Relaxed structures: Hf(0001) on HfO2(−111) (baddeleyite structure)

The metal film is strained to fit the substrate, and the learned potential PET-MAD placed it. DFT then relaxed the substrate's upper half and the film's two nearest planes, with the rest of the film rigid.

The interface (64 Hf and 48 O atoms), relaxed in r2SCAN+rVV10:
112
Lattice="6.7021 0 0 -0.258 13.0265 0 0 0 29.024" pbc="T T F"
O 1.703 1.589 5.5
O 4.925 8.103 5.5
O 4.651 2.442 5.941
O 1.171 8.955 5.941
O 3.186 5.781 6.031
O 6.408 12.294 6.031
Hf 6.648 1.502 6.378
O 0.093 3.618 6.38
Hf 3.168 8.015 6.378
O 3.315 10.131 6.38
Hf 4.805 4.388 6.647
Hf 1.325 10.902 6.647
O 6.168 5.974 6.684
O 2.688 12.487 6.684
Hf 3.057 1.513 6.936
Hf 1.404 5.097 6.925
Hf 6.279 8.026 6.936
Hf 4.626 11.61 6.925
O 2.854 3.661 7.435
O 6.076 10.174 7.435
O 5.052 0.548 7.64
O 1.572 7.061 7.64
O 1.117 1.445 7.983
O 4.339 7.959 7.983
O 5.04 4.091 8.615
O 1.56 10.605 8.615
O 1.119 4.788 8.985
O 4.341 11.302 8.985
O 3.332 1.727 9.221
O -0.148 8.24 9.221
Hf 3.088 3.913 9.527
Hf 6.31 10.426 9.527
O 3.292 5.942 9.63
O -0.188 12.456 9.63
Hf 4.828 0.315 9.787
Hf 1.348 6.828 9.787
Hf 1.358 0.984 9.957
Hf 4.58 7.497 9.957
O 6.132 1.856 10.1
O 2.637 8.399 10.115
Hf 6.333 3.866 10.204
Hf 2.833 10.415 10.246
O 6.065 6.066 10.501
O 2.613 12.58 10.559
O 1.599 2.974 10.729
O 4.824 9.541 10.78
O 4.396 3.664 11.06
O 0.876 10.306 11.144
O 1.507 6.522 11.784
O 4.981 0.053 11.858
O 4.384 7.256 12.114
O 1.198 0.705 12.184
O 6.574 4.159 12.287
O 3.063 10.638 12.399
Hf 6.318 6.31 12.623
Hf 2.854 12.838 12.754
Hf 1.27 2.728 12.961
Hf 4.59 3.368 13.042
O 2.607 4.288 13.004
Hf 4.511 9.198 13.016
O -0.164 8.323 13.091
Hf 1.131 9.909 13.137
Hf 2.905 6.278 13.292
O 3.203 1.852 13.42
O 5.857 10.755 13.464
Hf 6.108 12.877 13.464
O 6.044 2.016 13.606
O 4.808 5.288 13.667
O 2.63 8.433 13.796
O 1.419 11.865 14.082
O 0.9 6.226 14.309
O 4.154 12.585 14.304
Hf 0.103 7.846 15.518
Hf 2.839 2.465 15.735
Hf 5.506 10.464 15.734
Hf 6.481 2.525 15.752
Hf 4.697 5.258 15.782
Hf 3.704 8.048 15.88
Hf 1.604 5.111 15.957
Hf 2.054 10.395 15.995
Hf 1.111 0.007 16.128
Hf 4.745 0.081 16.211
Hf 6.486 5.908 18.223
Hf 1.656 8.409 18.232
Hf 4.515 3.265 18.27
Hf 5.319 8.559 18.317
Hf 3.727 11.005 18.334
Hf 0.374 11.14 18.339
Hf 2.773 0.74 18.42
Hf 1.306 3.295 18.367
Hf 3.29 5.987 18.413
Hf 6.203 0.847 18.561
Hf 1.116 0.03 20.934
Hf 4.467 0.03 20.934
Hf 3.075 2.635 20.934
Hf 6.426 2.635 20.934
Hf 1.683 5.24 20.934
Hf 5.034 5.24 20.934
Hf 0.291 7.846 20.934
Hf 3.642 7.846 20.934
Hf 2.25 10.451 20.934
Hf 5.601 10.451 20.934
Hf 2.886 0.898 23.448
Hf 6.237 0.898 23.448
Hf 1.494 3.504 23.448
Hf 4.845 3.504 23.448
Hf 0.102 6.109 23.448
Hf 3.453 6.109 23.448
Hf 2.061 8.714 23.448
Hf 5.412 8.714 23.448
Hf 0.669 11.319 23.448
Hf 4.02 11.319 23.448

The strained film alone (40 Hf atoms), relaxed in r2SCAN+rVV10:
40
Lattice="6.7021 0 0 -0.258 13.0265 0 0 0 29.024" pbc="T T F"
Hf 2.891 2.527 15.918
Hf 4.866 5.136 15.935
Hf 0.715 12.964 15.939
Hf 6.37 2.575 16.018
Hf 1.633 5.18 16.028
Hf 0.153 7.743 15.95
Hf 3.59 7.782 16.006
Hf 2.155 10.375 15.992
Hf 5.519 10.367 15.974
Hf 4.145 13.002 16.018
Hf 2.632 0.685 18.297
Hf 4.561 3.271 18.279
Hf 6.539 5.879 18.29
Hf 1.812 8.488 18.302
Hf 0.45 11.123 18.325
Hf 3.814 11.115 18.33
Hf 6.054 0.711 18.358
Hf 1.314 3.318 18.36
Hf 3.286 5.931 18.365
Hf 5.221 8.527 18.353
Hf 1.116 0.03 20.934
Hf 4.467 0.03 20.934
Hf 3.075 2.635 20.934
Hf 6.426 2.635 20.934
Hf 1.683 5.24 20.934
Hf 5.034 5.24 20.934
Hf 0.291 7.846 20.934
Hf 3.642 7.846 20.934
Hf 2.25 10.451 20.934
Hf 5.601 10.451 20.934
Hf 2.886 0.898 23.448
Hf 6.237 0.898 23.448
Hf 1.494 3.504 23.448
Hf 4.845 3.504 23.448
Hf 0.102 6.109 23.448
Hf 3.453 6.109 23.448
Hf 2.061 8.714 23.448
Hf 5.412 8.714 23.448
Hf 0.669 11.319 23.448
Hf 4.02 11.319 23.448

The substrate's slab alone (24 Hf and 48 O atoms), relaxed in r2SCAN+rVV10:
72
Lattice="6.7021 0 0 -0.258 13.0265 0 0 0 29.024" pbc="T T F"
O 1.703 1.589 5.5
O 4.925 8.103 5.5
O 4.651 2.442 5.941
O 1.171 8.955 5.941
O 3.186 5.781 6.031
O 6.408 12.294 6.031
Hf 6.648 1.502 6.378
O 0.093 3.618 6.38
Hf 3.168 8.015 6.378
O 3.315 10.131 6.38
Hf 4.805 4.388 6.647
Hf 1.325 10.902 6.647
O 6.168 5.974 6.684
O 2.688 12.487 6.684
Hf 3.057 1.513 6.936
Hf 1.404 5.097 6.925
Hf 6.279 8.026 6.936
Hf 4.626 11.61 6.925
O 2.854 3.661 7.435
O 6.076 10.174 7.435
O 5.052 0.548 7.64
O 1.572 7.061 7.64
O 1.117 1.445 7.983
O 4.339 7.959 7.983
O 5.04 4.091 8.615
O 1.56 10.605 8.615
O 1.119 4.788 8.985
O 4.341 11.302 8.985
O 3.332 1.727 9.221
O -0.148 8.24 9.221
Hf 3.088 3.913 9.527
Hf 6.31 10.426 9.527
O 3.292 5.942 9.63
O -0.188 12.456 9.63
Hf 4.828 0.315 9.787
Hf 1.348 6.828 9.787
Hf 1.358 0.984 9.957
Hf 4.58 7.497 9.957
O 6.114 1.894 10.105
O 2.634 8.407 10.105
Hf 6.303 3.931 10.23
Hf 2.823 10.444 10.23
O 6.098 6.084 10.524
O 2.618 12.597 10.524
O 1.585 3.031 10.762
O 4.807 9.545 10.762
O 4.363 3.739 11.138
O 0.882 10.252 11.138
O 1.595 6.378 11.766
O 4.817 12.892 11.766
O 1.143 0.753 12.1
O 4.365 7.266 12.1
O 6.553 4.163 12.325
O 3.073 10.677 12.325
Hf 1.307 2.723 12.814
Hf 6.361 6.307 12.821
Hf 4.529 9.236 12.814
Hf 2.881 12.82 12.821
O 3.243 1.847 13.067
Hf 4.604 3.433 13.105
O 6.465 8.36 13.067
Hf 1.124 9.947 13.105
O 2.615 4.203 13.366
Hf 2.768 6.32 13.368
O 5.837 10.716 13.366
Hf 5.99 12.834 13.368
O 6.228 2.035 13.71
O 2.748 8.548 13.71
O 4.759 5.381 13.813
O 1.279 11.894 13.813
O 1.012 6.234 14.253
O 4.234 12.747 14.253

The strained film alone (40 Hf atoms), relaxed in r2SCAN+rVV10:
40
Lattice="6.7021 0 0 -0.258 13.0265 0 0 0 29.024" pbc="T T F"
Hf 1.786 0.592 16.272
Hf 5.137 0.592 16.272
Hf 0.394 3.197 16.272
Hf 3.745 3.197 16.272
Hf 2.353 5.803 16.272
Hf 5.704 5.803 16.272
Hf 0.961 8.408 16.272
Hf 4.312 8.408 16.272
Hf 2.92 11.013 16.272
Hf 6.271 11.013 16.272
Hf 0.08 1.339 18.62
Hf 3.431 1.339 18.62
Hf 2.039 3.944 18.62
Hf 5.39 3.944 18.62
Hf 0.647 6.55 18.62
Hf 3.998 6.55 18.62
Hf 2.606 9.155 18.62
Hf 5.957 9.155 18.62
Hf 1.214 11.76 18.62
Hf 4.565 11.76 18.62
Hf 1.877 0.656 21.228
Hf 5.228 0.656 21.228
Hf 0.485 3.261 21.228
Hf 3.836 3.261 21.228
Hf 2.444 5.866 21.228
Hf 5.795 5.866 21.228
Hf 1.052 8.472 21.228
Hf 4.403 8.472 21.228
Hf 3.011 11.077 21.228
Hf 6.362 11.077 21.228
Hf 0.296 1.524 23.741
Hf 3.647 1.524 23.741
Hf 2.255 4.13 23.741
Hf 5.606 4.13 23.741
Hf 0.863 6.735 23.741
Hf 4.214 6.735 23.741
Hf 2.822 9.34 23.741
Hf 6.173 9.34 23.741
Hf 1.43 11.945 23.741
Hf 4.781 11.945 23.741
